Relaxed structures from a DFT study of W on Hf's site near the interface of amorphous HfO2 on amorphous InGa3Zn2O8

They can include metastable forms and reference structures, such as a clean host or a free molecule. Learned potentials proposed many of the starting structures, and made any amorphous part.

A periodic cell (Ga30Hf39In10O160WZn20, charge -4), relaxed in r2SCAN:
260
Lattice="11 0 0 0 11 0 0 0 25.96" pbc="T T T"
Ga 0.852 4.825 0.195
O 0.683 1.337 0.346
Ga 1.807 9.364 0.52
O 4.276 0.012 0.625
O 4.481 5.829 0.595
O 0.548 8.029 0.763
O 3.458 8.482 0.81
O 10.282 5.825 0.932
Zn 4.819 1.907 1.013
In 9.73 2.409 1.087
O 7.591 9.872 1.213
O 1.848 5.485 1.643
Zn 7.283 0.781 1.716
O 7.111 5.778 1.786
Zn 7.03 7.919 1.816
In 9.751 9.793 1.83
O 1.119 10.377 1.923
Ga 1.448 1.283 2.118
O 6.331 2.529 2.137
Ga 4.487 9.778 2.065
O 3.195 2.038 2.173
Ga 0.555 6.776 2.248
O 0.61 3.022 2.349
O 8.974 7.739 2.297
In 3.523 6.75 2.356
O 9.258 0.863 2.481
Ga 8.908 5.643 2.521
O 8.977 3.75 2.567
Zn 2.63 3.833 2.707
Zn 5.958 4.388 2.678
O 5.231 8.067 2.822
O 5.765 0.015 2.973
O 1.781 7.855 3.086
O 4.217 4.915 3.37
O 10.63 5.822 3.537
O 3.372 10.139 3.496
Zn 4.082 0.989 3.701
Zn 7.799 2.671 3.687
Ga 1.533 9.639 3.723
Ga 0.125 4.059 3.845
O 10.367 9.603 3.975
O 1.208 0.767 4.056
O 8.231 6.056 4.294
In 10.126 0.741 4.53
In 9.059 7.971 4.502
Ga 6.768 10.644 4.462
O 1.871 4.251 4.551
Ga 5.4 7.889 4.707
O 7.081 8.866 4.688
O 6.52 3.688 4.78
O 3.457 6.906 4.904
O 8.036 1.006 4.962
O 10.206 2.972 5.02
O 3.73 1.989 5.24
Ga 3.421 5.061 5.166
Ga 7.22 5.205 5.51
O 1.633 9.305 5.593
O 5.896 6.443 5.7
O 5.898 0.219 5.988
In 1.944 1.279 6.013
Zn 5.125 2.946 6.086
Ga 2.762 8.023 6.168
O 4.576 8.688 6.376
O 9.742 7.918 6.474
O 10.864 0.346 6.577
Zn 0.026 9.332 6.688
Ga 7.473 1.077 6.801
Ga 10.464 3.408 6.793
O 4.095 4.521 6.821
Ga 4.751 10.381 7.127
O 7.918 5.182 7.225
O 1.112 2.727 7.287
O 10.528 5.168 7.27
O 3.047 0.037 7.408
Zn 5.68 7.225 7.412
O 6.351 2.378 7.5
O 9.138 2.318 7.601
Ga 9.124 6.608 7.612
O 2.033 7.445 7.752
O 8.355 10.75 7.805
Ga 9.971 0.634 8.248
Zn 0.928 5.877 8.281
O 7.419 7.647 8.251
O 5.799 10.442 8.63
In 7.727 3.624 8.663
O 0.386 9.841 8.681
Ga 4.218 4.646 8.763
O 4.565 6.633 8.887
Ga 7.463 9.425 8.877
Ga 2.202 10.341 8.904
Zn 1.757 2.648 9.027
Zn 5.46 1.547 9.144
O 3.781 2.842 9.143
O 10.216 6.905 9.216
Ga 2.875 7.387 9.476
O 2.369 5.456 9.608
O 3.486 9.188 9.581
O 6.016 4.578 9.652
O 1.957 0.771 10.002
O 7.183 2.025 10.038
Ga 10.724 8.685 10.022
O 9.909 1.033 10.103
In 6.352 6.628 10.193
O 8.951 9.349 10.166
O 8.867 4.162 10.48
O 6.43 8.833 10.509
O 1.363 7.859 10.632
Ga 9.565 5.883 10.677
Ga 4.88 9.904 10.684
O 4.894 0.727 10.822
O 1.126 3.132 10.784
Ga 8.266 0.905 11.017
Zn 0.489 0.465 11.182
In 3.339 1.996 11.2
O 8.168 6.869 11.241
Ga 1.837 4.803 11.392
Zn 7.131 3.472 11.479
O 3.533 4.032 11.713
O 10.994 5.356 11.71
Ga 7.961 8.791 11.717
O 5.082 6.708 11.881
O 0.104 9.633 11.903
In 10.207 3.131 11.973
O 7.681 10.664 12.254
O 4.504 9.393 12.408
O 8.241 2.099 12.517
Ga 4.732 5.082 12.517
Ga 1.141 8.074 12.513
O 10.954 1.322 12.886
O 2.118 6.368 12.868
O 2.806 0.97 12.953
O 6.231 4.134 12.99
Zn 5.676 8.077 13.196
O 1.324 3.776 13.36
O 7.573 8.253 13.427
O 10.604 7.44 13.461
Zn 10.323 10.412 13.477
Zn 3.435 10.247 13.637
O 9.727 4.183 13.824
Hf 0.246 5.535 13.867
Hf 7.39 0.825 14.071
Hf 1.555 2.002 14.083
O 2.109 8.648 14.104
O 4.287 5.25 14.386
Zn 8.92 7.476 14.545
O 5.705 2.027 14.706
Hf 3.163 6.923 14.712
O 8.875 10.69 14.758
Hf 5.724 4.021 15.029
O 4.901 7.95 14.988
O 0.456 10.74 15.097
O 8.456 2.155 15.342
O 6.084 10.62 15.287
O 1.646 5.679 15.382
O 3.032 2.474 15.515
O 3.272 10.607 15.544
O 7.308 5.076 15.594
O 10.054 5.967 15.627
O 0.42 2.159 15.773
Hf 9.116 4.105 15.797
Hf 9.918 0.85 16.105
Hf 4.584 1.001 16.115
Hf 1.559 9.459 16.144
O 7.931 7.888 16.175
Hf 6.143 8.869 16.424
O 2.682 7.663 16.621
O 10.973 8.123 16.73
O 5.399 3.93 17.027
O 10.943 4.116 17.044
Hf 0.667 6.221 17.085
Hf 1.814 2.988 17.155
O 10.049 10.396 17.52
O 5.93 1.2 17.615
O 5.456 7.179 17.559
O 8.423 4.278 17.717
Hf 6.831 5.628 17.798
Hf 9.109 8.496 17.759
O 3.474 1.876 17.903
O 9.505 1.851 17.883
O 4.912 9.703 17.927
O 7.455 9.687 17.923
O 2.115 10.116 17.892
O 2.167 4.826 18.016
Hf 3.665 8.074 18.438
O 1.015 1.78 18.568
O 8.214 6.841 18.685
Hf 5.261 2.84 18.804
Hf 10.039 3.66 18.893
O 10.728 5.768 18.898
O 1.633 7.511 18.982
Hf 6.397 10.944 19.231
Hf 10.073 0.444 19.251
Hf 2.658 0.496 19.329
O 6.051 4.769 19.409
O 10.114 8.43 19.551
O 3.811 6.451 19.68
O 6.909 2.094 19.781
Hf 1.766 5.626 19.925
O 4.615 0.925 19.984
O 3.222 9.422 20.08
O 8.364 10.818 20.107
O 0.763 10.789 20.18
O 0.709 3.909 20.305
O 8.836 4.53 20.258
O 4.172 3.437 20.43
O 9.827 2.101 20.471
Hf 9.441 6.498 20.464
Hf 0.955 8.771 20.516
O 6.146 9.755 20.939
O 2.337 1.631 21.119
Hf 4.734 5.312 21.192
Hf 7.605 3.251 21.285
O 0.4 6.781 21.261
O 8.035 7.68 21.298
Hf 0.529 2.313 21.542
O 2.641 5.571 21.749
Hf 8.13 9.619 21.787
Hf 4.364 9.037 21.867
O 10.293 9.459 21.916
Hf 4.183 2.009 22.022
O 6.638 4.892 21.96
O 5.303 7.172 21.973
O 2.264 8.424 22.13
O 6.211 2.127 22.467
O 9.122 5.731 22.471
O 4.187 10.962 22.484
O 8.668 2.846 22.95
O 4.247 3.988 22.902
Hf 7.197 6.678 22.984
O 0.436 3.507 23.11
Hf 1.621 6.751 23.082
O 0.406 0.952 23.208
O 8.688 10.785 23.429
O 7.264 8.705 23.474
Hf 10.699 10.132 23.738
Hf 9.595 4.413 23.925
O 0.304 8.165 23.928
O 4.281 8.925 23.939
O 3.147 1.694 23.977
Hf 7.08 2.165 24.387
O 5.82 5.901 24.418
O 3.165 6.48 24.366
O 0.308 5.777 24.502
Hf 3.899 10.811 24.546
O 6.038 0.272 24.59
Hf 1.271 2.197 24.641
Hf 4.181 4.511 24.813
O 8.464 6.436 24.766
O 1.855 10.257 24.869
O 8.017 3.85 25.133
Hf 7.521 10.001 25.09
O 5.406 2.965 25.352
O 2.329 3.854 25.414
Hf 10.167 7.34 25.389
W 4.657 7.43 25.354
O 9.575 9.368 25.397
O 10.661 3.479 25.512
O 8.188 1.153 25.786
O 6.226 8.231 25.849
Zn 7.094 5.359 25.898

A periodic cell (Ga30Hf39In10O160WZn20), relaxed in r2SCAN:
260
Lattice="11 0 0 0 11 0 0 0 25.96" pbc="T T T"
Ga 0.827 4.845 0.182
O 0.658 1.334 0.343
Ga 1.765 9.359 0.526
O 4.293 0.01 0.653
O 4.38 6.049 0.67
O 0.457 8.081 0.807
O 3.434 8.474 0.771
O 10.243 5.832 0.911
Zn 4.835 1.933 1.034
In 9.752 2.408 1.087
O 7.628 9.905 1.211
O 1.828 5.505 1.642
Zn 7.299 0.807 1.709
O 7.073 5.781 1.785
Zn 7.029 7.944 1.835
In 9.76 9.778 1.791
O 1.056 10.38 1.909
Ga 1.433 1.282 2.115
O 3.179 2.035 2.15
Ga 4.512 9.807 2.098
O 6.351 2.511 2.167
Ga 0.529 6.777 2.235
O 0.584 3.015 2.34
O 8.964 7.758 2.286
O 9.305 0.824 2.458
Ga 8.881 5.641 2.509
O 8.968 3.745 2.55
In 3.471 6.75 2.59
Zn 2.593 3.824 2.69
Zn 5.969 4.363 2.743
O 5.206 8.092 2.856
O 5.774 0.022 2.983
O 1.742 7.892 3.063
O 4.194 4.856 3.375
O 10.601 5.833 3.529
O 3.334 10.18 3.456
Zn 4.068 1.015 3.701
Ga 1.506 9.67 3.726
Zn 7.851 2.703 3.75
Ga 0.085 4.053 3.838
O 10.35 9.602 3.913
O 1.194 0.763 4.049
O 8.196 6.065 4.276
In 10.124 0.726 4.53
O 1.824 4.185 4.544
In 9.124 7.931 4.492
Ga 6.769 10.671 4.468
O 7.17 8.905 4.64
Ga 5.529 7.95 4.721
O 6.521 3.696 4.785
O 8.041 1.005 4.946
O 3.34 6.796 4.9
O 10.137 2.969 5.002
O 3.718 2.018 5.235
Ga 3.366 4.965 5.202
Ga 7.212 5.216 5.526
O 1.611 9.282 5.575
O 5.876 6.453 5.678
O 5.897 0.216 5.987
In 1.942 1.277 6.015
Zn 5.129 2.933 6.105
Ga 2.739 7.985 6.135
O 4.565 8.672 6.303
O 9.744 7.903 6.473
O 10.847 0.321 6.562
Zn 0.044 9.302 6.724
Ga 7.478 1.067 6.814
Ga 10.435 3.393 6.783
O 4.1 4.505 6.845
Ga 4.743 10.354 7.11
O 7.906 5.17 7.24
O 1.08 2.708 7.279
O 10.506 5.146 7.288
O 3.039 0.011 7.387
Zn 5.636 7.191 7.409
O 6.343 2.357 7.51
O 9.112 2.292 7.587
Ga 9.109 6.602 7.618
O 2.013 7.441 7.739
O 8.345 10.721 7.8
Ga 9.961 0.606 8.239
O 7.39 7.619 8.239
Zn 0.911 5.871 8.28
O 5.789 10.408 8.609
In 7.712 3.601 8.672
O 0.379 9.837 8.686
Ga 4.205 4.638 8.788
O 4.541 6.626 8.892
Ga 7.447 9.397 8.866
Ga 2.202 10.335 8.897
Zn 1.74 2.647 9.016
Zn 5.449 1.531 9.142
O 3.764 2.84 9.15
O 10.195 6.894 9.222
Ga 2.845 7.379 9.465
O 6.017 4.59 9.632
O 2.354 5.453 9.61
O 3.466 9.169 9.577
O 1.943 0.771 9.979
Ga 10.713 8.68 10.026
O 9.9 1.011 10.08
O 7.165 2.023 10.05
In 6.324 6.629 10.195
O 8.94 9.319 10.156
O 8.859 4.153 10.464
O 6.417 8.821 10.498
O 1.335 7.84 10.623
Ga 9.55 5.871 10.686
Ga 4.862 9.885 10.681
O 4.856 0.707 10.787
O 1.112 3.131 10.767
Ga 8.274 0.91 11.01
Zn 0.485 0.45 11.162
In 3.317 1.986 11.198
O 8.142 6.849 11.221
Ga 1.831 4.792 11.406
Zn 7.155 3.462 11.504
O 3.533 4.019 11.695
O 10.97 5.325 11.707
Ga 7.943 8.789 11.707
O 5.069 6.683 11.879
O 0.091 9.614 11.887
In 10.226 3.134 11.995
O 7.678 10.668 12.231
O 4.496 9.37 12.399
O 8.289 2.1 12.501
Ga 4.724 5.059 12.528
Ga 1.13 8.051 12.51
O 10.956 1.307 12.849
O 2.107 6.338 12.848
O 2.8 0.951 12.938
O 6.235 4.127 12.989
Zn 5.672 8.058 13.191
O 1.304 3.743 13.338
O 10.585 7.411 13.434
O 7.573 8.247 13.412
Zn 10.347 10.413 13.471
Zn 3.437 10.231 13.632
O 9.716 4.175 13.832
Hf 0.244 5.517 13.873
Hf 7.401 0.814 14.072
Hf 1.546 1.966 14.088
O 2.095 8.625 14.093
O 4.294 5.233 14.389
Zn 8.915 7.452 14.534
O 5.712 2.027 14.715
Hf 3.167 6.91 14.709
O 8.9 10.68 14.74
Hf 5.747 4.02 15.039
O 4.907 7.936 14.983
O 0.506 10.785 15.073
O 8.451 2.14 15.343
O 6.103 10.615 15.273
O 1.655 5.656 15.38
O 3.019 2.435 15.514
O 3.287 10.575 15.539
O 7.336 5.06 15.614
O 10.073 5.945 15.634
O 0.386 2.204 15.759
Hf 9.139 4.079 15.818
Hf 9.929 0.85 16.098
Hf 4.591 0.98 16.106
Hf 1.561 9.456 16.14
O 7.945 7.86 16.173
Hf 6.163 8.858 16.403
O 2.686 7.654 16.613
O 10.985 8.111 16.721
Hf 1.819 2.989 17.15
O 5.418 3.973 17.052
O 10.956 4.117 17.085
Hf 0.68 6.208 17.079
O 10.098 10.384 17.5
O 5.942 1.216 17.611
O 5.476 7.188 17.565
Hf 9.127 8.492 17.74
O 8.439 4.284 17.753
Hf 6.845 5.628 17.806
O 9.519 1.845 17.881
O 3.495 1.881 17.904
O 4.935 9.719 17.911
O 7.485 9.698 17.889
O 2.157 10.064 17.906
O 2.186 4.825 18.024
Hf 3.684 8.082 18.415
O 1.047 1.755 18.559
O 8.23 6.853 18.712
Hf 5.274 2.845 18.794
Hf 10.043 3.659 18.915
O 10.748 5.774 18.928
O 1.656 7.516 19.006
Hf 10.074 0.426 19.238
Hf 6.403 10.933 19.19
Hf 2.675 0.489 19.299
O 6.111 4.76 19.465
O 10.127 8.441 19.555
O 3.842 6.45 19.671
O 6.912 2.103 19.792
Hf 1.78 5.621 19.917
O 4.627 0.923 20.005
O 3.276 9.408 20.096
O 8.354 10.813 20.102
O 0.777 10.79 20.18
O 0.747 3.891 20.314
O 8.882 4.545 20.339
O 9.864 2.082 20.449
O 4.2 3.438 20.448
Hf 9.451 6.528 20.459
Hf 0.96 8.778 20.506
O 6.127 9.74 20.902
O 2.375 1.578 21.131
Hf 4.736 5.337 21.171
Hf 7.556 3.297 21.266
O 0.396 6.797 21.285
O 8.04 7.705 21.351
Hf 0.567 2.27 21.498
O 2.656 5.606 21.754
Hf 4.368 9.036 21.832
Hf 8.094 9.657 21.785
O 10.256 9.485 21.922
Hf 4.213 1.974 21.982
O 6.615 4.935 22.047
O 5.281 7.191 22.017
O 2.27 8.459 22.159
O 6.207 2.15 22.503
O 9.116 5.799 22.58
O 4.239 10.913 22.558
O 8.673 2.81 22.898
O 4.212 3.963 22.905
Hf 7.215 6.729 22.987
O 0.478 3.472 23.086
Hf 1.595 6.783 23.06
O 0.437 0.942 23.215
O 7.107 8.786 23.467
O 8.668 10.785 23.463
Hf 10.676 10.155 23.73
Hf 9.678 4.328 23.811
O 0.295 8.199 23.95
O 3.186 1.702 24.031
O 4.255 8.832 24.101
Hf 7.086 2.247 24.398
O 3.123 6.46 24.398
O 0.281 5.793 24.494
O 5.689 6.071 24.52
Hf 1.272 2.186 24.644
Hf 3.9 10.864 24.586
O 6.052 0.343 24.674
Hf 4.119 4.491 24.747
O 8.297 6.781 24.855
O 1.905 10.271 24.907
O 8.001 4.014 24.979
Hf 7.512 10.019 25.076
O 5.422 3.086 25.413
O 2.312 3.869 25.413
Hf 10.133 7.354 25.376
W 4.556 7.462 25.413
O 10.653 3.481 25.493
O 9.606 9.456 25.467
O 8.217 1.293 25.819
Zn 7.172 5.464 25.888
O 6.083 8.323 25.953

A periodic cell (Ga30Hf39In10O160WZn20, charge +1, net moment 1 μB), relaxed in r2SCAN:
260
Lattice="11 0 0 0 11 0 0 0 25.96" pbc="T T T"
Ga 0.835 4.846 0.17
O 0.647 1.344 0.381
Ga 1.744 9.371 0.523
O 4.288 0.003 0.668
O 4.416 5.94 0.655
O 3.389 8.479 0.832
O 10.239 5.834 0.937
O 0.405 8.119 0.863
Zn 4.809 1.915 1.007
In 9.751 2.406 1.093
O 7.63 9.885 1.232
Zn 7.275 0.788 1.687
O 1.81 5.503 1.651
O 7.093 5.776 1.776
Zn 7.024 7.93 1.81
In 9.758 9.762 1.791
O 1.049 10.381 1.941
Ga 1.427 1.284 2.13
Ga 4.475 9.779 2.084
O 3.176 2.032 2.177
O 6.301 2.494 2.205
Ga 0.502 6.768 2.252
O 8.948 7.752 2.325
O 0.59 3.013 2.388
O 9.302 0.812 2.469
Ga 8.882 5.607 2.513
In 3.459 6.76 2.454
O 8.929 3.711 2.558
Zn 5.946 4.383 2.642
Zn 2.599 3.835 2.687
O 5.204 8.076 2.836
O 5.768 10.998 2.983
O 1.723 7.851 3.112
O 4.21 4.89 3.357
O 10.586 5.806 3.546
O 3.34 10.155 3.483
Zn 4.076 1 3.694
Zn 7.767 2.681 3.715
Ga 1.507 9.646 3.718
Ga 0.124 4.059 3.874
O 10.301 9.6 3.941
O 1.181 0.748 4.071
O 8.189 6.032 4.284
In 10.107 0.731 4.508
In 9.058 7.926 4.49
Ga 6.74 10.629 4.471
O 1.866 4.262 4.555
Ga 5.426 7.882 4.706
O 7.096 8.864 4.673
O 6.508 3.66 4.833
O 8.024 0.974 4.936
O 3.458 6.888 4.865
O 10.184 2.95 5.016
O 3.701 1.971 5.248
Ga 3.427 5.039 5.162
Ga 7.207 5.187 5.53
O 1.604 9.288 5.575
O 5.893 6.436 5.701
O 5.879 0.221 5.979
In 1.926 1.237 6.014
Zn 5.092 2.918 6.112
Ga 2.75 8.009 6.128
O 4.566 8.679 6.333
O 10.822 0.299 6.546
O 9.735 7.878 6.452
Zn 0.023 9.283 6.7
Ga 7.459 1.061 6.798
Ga 10.435 3.374 6.794
O 4.089 4.522 6.817
Ga 4.742 10.36 7.118
O 7.931 5.149 7.235
O 1.058 2.645 7.292
O 10.522 5.12 7.299
Zn 5.655 7.206 7.411
O 3.031 10.996 7.385
O 6.333 2.349 7.507
O 9.093 2.278 7.568
Ga 9.111 6.59 7.615
O 2.022 7.421 7.708
O 8.334 10.709 7.768
Ga 9.945 0.591 8.213
O 7.406 7.615 8.224
Zn 0.911 5.867 8.291
O 5.8 10.41 8.6
In 7.705 3.592 8.673
O 0.382 9.818 8.661
Ga 4.204 4.654 8.767
O 4.541 6.639 8.877
Ga 7.448 9.39 8.856
Ga 2.197 10.329 8.9
Zn 1.756 2.658 9.012
Zn 5.446 1.555 9.148
O 3.767 2.857 9.123
O 10.197 6.888 9.206
Ga 2.846 7.379 9.447
O 6.013 4.608 9.571
O 2.362 5.454 9.594
O 3.469 9.167 9.558
O 1.933 0.773 9.958
O 9.902 0.99 10.038
Ga 10.715 8.684 10.023
O 7.164 2.031 10.056
O 8.94 9.315 10.131
In 6.316 6.624 10.198
O 8.858 4.154 10.438
O 6.417 8.818 10.474
O 1.338 7.835 10.599
Ga 9.552 5.866 10.682
Ga 4.865 9.886 10.675
O 4.821 0.708 10.751
O 1.134 3.137 10.756
Ga 8.293 0.92 11.004
Zn 0.484 0.448 11.147
In 3.297 1.993 11.204
O 8.142 6.851 11.189
Ga 1.842 4.798 11.419
Zn 7.201 3.464 11.534
O 3.547 4.023 11.675
O 10.969 5.316 11.693
Ga 7.943 8.796 11.693
O 5.067 6.682 11.871
O 0.085 9.602 11.859
In 10.258 3.143 12.025
O 7.673 10.674 12.204
O 4.519 9.378 12.391
O 8.331 2.1 12.485
Ga 4.726 5.059 12.537
Ga 1.136 8.038 12.499
O 10.964 1.291 12.819
O 2.108 6.321 12.825
O 2.795 0.936 12.924
O 6.241 4.131 12.977
Zn 5.684 8.056 13.195
O 1.286 3.72 13.326
O 10.586 7.404 13.411
O 7.589 8.239 13.389
Zn 10.37 10.407 13.468
Zn 3.451 10.222 13.635
O 9.707 4.191 13.828
Hf 0.247 5.517 13.88
Hf 7.401 0.805 14.082
Hf 1.545 1.937 14.104
O 2.103 8.619 14.066
O 4.302 5.237 14.386
Zn 8.917 7.444 14.541
O 5.712 2.03 14.711
Hf 3.176 6.921 14.717
O 8.918 10.682 14.723
Hf 5.758 4.022 15.05
O 4.917 7.941 14.976
O 0.54 10.822 15.054
O 8.443 2.138 15.335
O 6.12 10.617 15.269
O 1.66 5.666 15.377
O 3.006 2.423 15.508
O 3.302 10.567 15.534
O 7.348 5.06 15.611
O 10.077 5.948 15.629
O 0.358 2.238 15.746
Hf 9.151 4.074 15.831
Hf 9.93 0.86 16.096
Hf 4.594 0.986 16.114
O 7.95 7.876 16.168
Hf 1.563 9.468 16.153
Hf 6.165 8.863 16.423
O 2.695 7.674 16.61
O 10.991 8.117 16.712
O 5.413 3.97 17.044
O 10.962 4.135 17.091
Hf 0.688 6.217 17.091
Hf 1.817 3.001 17.154
O 10.116 10.393 17.49
O 5.944 1.221 17.611
O 5.478 7.194 17.566
Hf 9.133 8.501 17.744
O 8.445 4.29 17.754
Hf 6.851 5.635 17.814
O 3.494 1.889 17.9
O 9.519 1.857 17.873
O 4.936 9.726 17.919
O 7.49 9.707 17.893
O 2.149 10.09 17.903
O 2.189 4.834 18.028
Hf 3.685 8.089 18.435
O 1.042 1.777 18.557
O 8.237 6.861 18.709
Hf 5.271 2.851 18.802
Hf 10.052 3.67 18.924
O 10.753 5.784 18.933
O 1.657 7.522 19.001
Hf 10.076 0.438 19.235
Hf 6.405 10.945 19.203
Hf 2.68 0.502 19.312
O 6.107 4.765 19.456
O 10.131 8.453 19.556
O 3.841 6.458 19.681
O 6.913 2.108 19.796
Hf 1.785 5.631 19.931
O 4.63 0.938 20
O 3.261 9.423 20.102
O 8.362 10.821 20.104
O 0.773 10.806 20.184
O 0.747 3.904 20.33
O 8.886 4.555 20.345
O 9.866 2.093 20.448
O 4.197 3.451 20.453
Hf 9.456 6.537 20.468
Hf 0.967 8.793 20.51
O 6.135 9.755 20.915
O 2.375 1.595 21.134
Hf 4.742 5.342 21.187
Hf 7.569 3.294 21.272
O 0.401 6.809 21.291
O 8.044 7.707 21.351
Hf 0.568 2.277 21.509
O 2.66 5.62 21.77
Hf 8.098 9.657 21.784
Hf 4.376 9.05 21.869
O 10.264 9.488 21.935
Hf 4.209 2.002 22.002
O 6.63 4.935 22.03
O 5.29 7.196 22.019
O 2.265 8.473 22.165
O 6.214 2.161 22.517
O 4.247 10.955 22.55
O 9.118 5.801 22.603
O 8.687 2.802 22.906
O 4.23 3.986 22.921
Hf 7.203 6.726 22.995
O 0.494 3.472 23.109
Hf 1.607 6.801 23.071
O 0.426 0.951 23.224
O 7.113 8.786 23.461
O 8.664 10.787 23.48
Hf 10.676 10.163 23.738
Hf 9.684 4.322 23.817
O 3.179 1.713 24.032
O 0.306 8.21 23.981
O 4.247 8.899 24.049
Hf 7.096 2.238 24.403
O 3.113 6.482 24.435
O 0.285 5.801 24.514
O 5.724 6.024 24.498
Hf 3.911 10.847 24.576
O 6.065 0.34 24.702
Hf 1.283 2.174 24.657
Hf 4.139 4.497 24.785
O 8.298 6.806 24.88
O 1.877 10.315 24.927
O 8.013 4.003 24.993
Hf 7.508 9.991 25.073
O 5.425 3.054 25.431
O 2.32 3.857 25.444
W 4.577 7.449 25.41
Hf 10.132 7.354 25.385
O 10.656 3.485 25.513
O 9.603 9.468 25.49
O 8.213 1.306 25.87
Zn 7.146 5.462 25.862
O 6.094 8.33 25.934
